Relaxed crystal structures

NiGaF5 (Immm), relaxed in r2SCAN+U:
{"group": "Immm", "cell": {"a": 3.644, "b": 6.236, "c": 7.555}, "sites": [["Ni", "2a", 0, 0, 0], ["Ga", "2c", 0.5, 0.5, 0], ["F", "2d", 0.5, 0, 0.5], ["F", "4h", 0, 0.3053, 0.5], ["F", "4i", 0, 0, 0.2523]]}

NiGaF5 (Pnna), relaxed in r2SCAN+U:
{"group": "Pnna", "cell": {"a": 4.976, "b": 4.498, "c": 13.758}, "sites": [["Ni", "4c", 0.25, 0, 0.0611], ["Ga", "4c", 0.25, 0, 0.6531], ["F", "8e", 0.5902, 0.2452, 0.0518], ["F", "8e", 0.0581, 0.2723, 0.1477], ["F", "4d", 0.601, 0.25, 0.25]]}

NiGaF5 (C2221), relaxed in r2SCAN+U:
{"group": "C222_1", "cell": {"a": 4.738, "b": 14.283, "c": 4.56}, "sites": [["Ga", "4b", 0, 0.0908, 0.25], ["Ni", "4b", 0, 0.3087, 0.25], ["F", "8c", 0.8326, 0.1961, 0.0302], ["F", "8c", 0.3084, 0.1002, 1.004], ["F", "4a", 0.8385, 0, 0]]}

NiGaF5 (C2/c), relaxed in r2SCAN+U:
{"group": "C2/c", "cell": {"a": 7.207, "b": 7.348, "c": 7.07, "beta": 119.32}, "sites": [["Ga", "4a", 0, 0, 0], ["Ni", "4b", 0, 0.5, 0], ["F", "4e", 0, 0.9267, 0.25], ["F", "8f", 0.3038, 0.0258, 0.1557], ["F", "8f", 0.9757, 0.2455, 0.0462]]}

NiGaF5 (P21/c), relaxed in r2SCAN+U:
{"group": "P2_1/n", "cell": {"a": 12.523, "b": 4.729, "c": 5.396, "beta": 103.63}, "sites": [["Ni", "4e", 0.142, 0.2408, 0.2864], ["Ga", "4e", 0.8616, 0.2652, 0.2146], ["F", "4e", 0.9937, 0.0864, 0.2477], ["F", "4e", 0.1074, 0.5777, 0.4674], ["F", "4e", 0.8955, 0.5798, 0.0483], ["F", "4e", 0.2056, 0.0579, 0.642], ["F", "4e", 0.7996, 0.0989, 0.8852]]}

NiGaF5 (C2), relaxed in r2SCAN+U:
{"group": "C2", "cell": {"a": 61.083, "b": 4.822, "c": 5.333, "beta": 92.26}, "sites": [["Ga", "4c", 0.0293, 0.2508, 0.9869], ["Ga", "4c", 0.0292, 0.7505, 0.4869], ["Ga", "4c", 0.0873, 0.7528, 0.4599], ["Ga", "4c", 0.0877, 0.25, 0.9591], ["Ga", "4c", 0.1443, 0.7368, 0.4084], ["Ni", "4c", 0.1449, 0.2492, 0.9093], ["Ni", "4c", 0.187, 0.2382, 0.2452], ["Ni", "4c", 0.1871, 0.7368, 0.7449], ["Ni", "4c", 0.229, 0.2387, 0.5817], ["Ni", "4c", 0.229, 0.7385, 0.0818], ["F", "2a", 0, 0.1245, 0], ["F", "2b", 0, 0.8777, 0.5], ["F", "4c", 0.022, 0.5613, 0.1828], ["F", "4c", 0.0219, 0.4403, 0.6833], ["F", "4c", 0.0364, 0.9403, 0.7907], ["F", "4c", 0.0364, 0.0611, 0.2909], ["F", "4c", 0.0585, 0.3787, 0.9733], ["F", "4c", 0.0583, 0.6205, 0.4738], ["F", "4c", 0.0799, 0.0612, 0.6547], ["F", "4c", 0.0798, 0.9443, 0.1601], ["F", "4c", 0.0953, 0.4487, 0.2603], ["F", "4c", 0.0951, 0.56, 0.7594], ["F", "4c", 0.1169, 0.893, 0.4477], ["F", "4c", 0.1158, 0.1056, 0.948], ["F", "4c", 0.1384, 0.5863, 0.1001], ["F", "4c", 0.1377, 0.4236, 0.5864], ["F", "4c", 0.1568, 0.9115, 0.7107], ["F", "4c", 0.157, 0.053, 0.2352], ["F", "4c", 0.1752, 0.5787, 0.4183], ["F", "4c", 0.1763, 0.3995, 0.9206], ["F", "4c", 0.1989, 0.9109, 0.063], ["F", "4c", 0.1989, 0.065, 0.5627], ["F", "4c", 0.2172, 0.5659, 0.7631], ["F", "4c", 0.217, 0.413, 0.2643], ["F", "4c", 0.241, 0.9135, 0.3988], ["F", "4c", 0.241, 0.0639, 0.8988]]}

NiGaF5 (C2221), relaxed in r2SCAN+U:
{"group": "C222_1", "cell": {"a": 4.74, "b": 71.842, "c": 4.507}, "sites": [["Ga", "4b", 0, 0.019, 0.25], ["Ga", "4b", 0, 0.4621, 0.25], ["Ga", "4b", 0, 0.5758, 0.25], ["Ga", "4b", 0, 0.9053, 0.25], ["Ga", "4b", 0, 0.1318, 0.25], ["Ni", "4b", 0, 0.3476, 0.25], ["Ni", "4b", 0, 0.1748, 0.25], ["Ni", "4b", 0, 0.304, 0.25], ["Ni", "4b", 0, 0.2177, 0.25], ["Ni", "4b", 0, 0.2608, 0.25], ["F", "4a", 0.8538, 0, 0], ["F", "8c", 0.3228, 0.0201, 0.0001], ["F", "8c", 0.8228, 0.0368, -0.0001], ["F", "8c", 0.3536, 0.0569, 0.0001], ["F", "8c", 0.8219, 0.0769, -0.001], ["F", "8c", 0.3204, 0.0936, 0.0023], ["F", "8c", 0.8456, 0.1137, -0.0053], ["F", "8c", 0.3106, 0.1339, 0.0053], ["F", "8c", 0.8336, 0.1529, 0.0286], ["F", "8c", 0.3243, 0.1745, 0.9678], ["F", "8c", 0.8229, 0.1962, 0.0334], ["F", "8c", 0.3217, 0.2176, 0.9652], ["F", "8c", 0.8213, 0.2393, 0.0351]]}

NiGaF5 (I-42d), relaxed in r2SCAN+U:
{"group": "I-42d", "cell": {"a": 4.656, "c": 28.496}, "sites": [["Ni", "8c", 0, 0, 0.2207], ["Ga", "8c", 0, 0, 0.6697], ["F", "16e", 0.6836, 0.2023, 0.0272], ["F", "16e", 0.8013, 0.7444, 0.0753], ["F", "8d", 0.6678, 0.25, 0.125]]}

NiGaF5 (P21212), relaxed in r2SCAN+U:
{"group": "P2_12_12", "cell": {"a": 4.51, "b": 4.739, "c": 28.733}, "sites": [["Ni", "2a", 0, 0, 0.0267], ["Ni", "2a", 0, 0, 0.134], ["Ni", "2a", 0, 0, 0.81], ["Ni", "2a", 0, 0, 0.9188], ["Ga", "2a", 0, 0, 0.2415], ["Ga", "2a", 0, 0, 0.5236], ["Ga", "2b", 0, 0.5, 0.3815], ["Ga", "2b", 0, 0.5, 0.6658], ["F", "4c", 0.2151, 0.8216, 0.9729], ["F", "4c", 0.2163, 0.8226, 0.0806], ["F", "4c", 0.2175, 0.824, 0.8651], ["F", "4c", 0.2213, 0.8334, 0.1888], ["F", "4c", 0.2445, 0.3456, 0.7133], ["F", "4c", 0.2446, 0.3106, 0.2363], ["F", "4c", 0.2477, 0.3203, 0.337], ["F", "4c", 0.249, 0.3218, 0.6213], ["F", "4c", 0.2501, 0.8228, 0.4792], ["F", "4c", 0.2501, 0.8536, 0.5711]]}
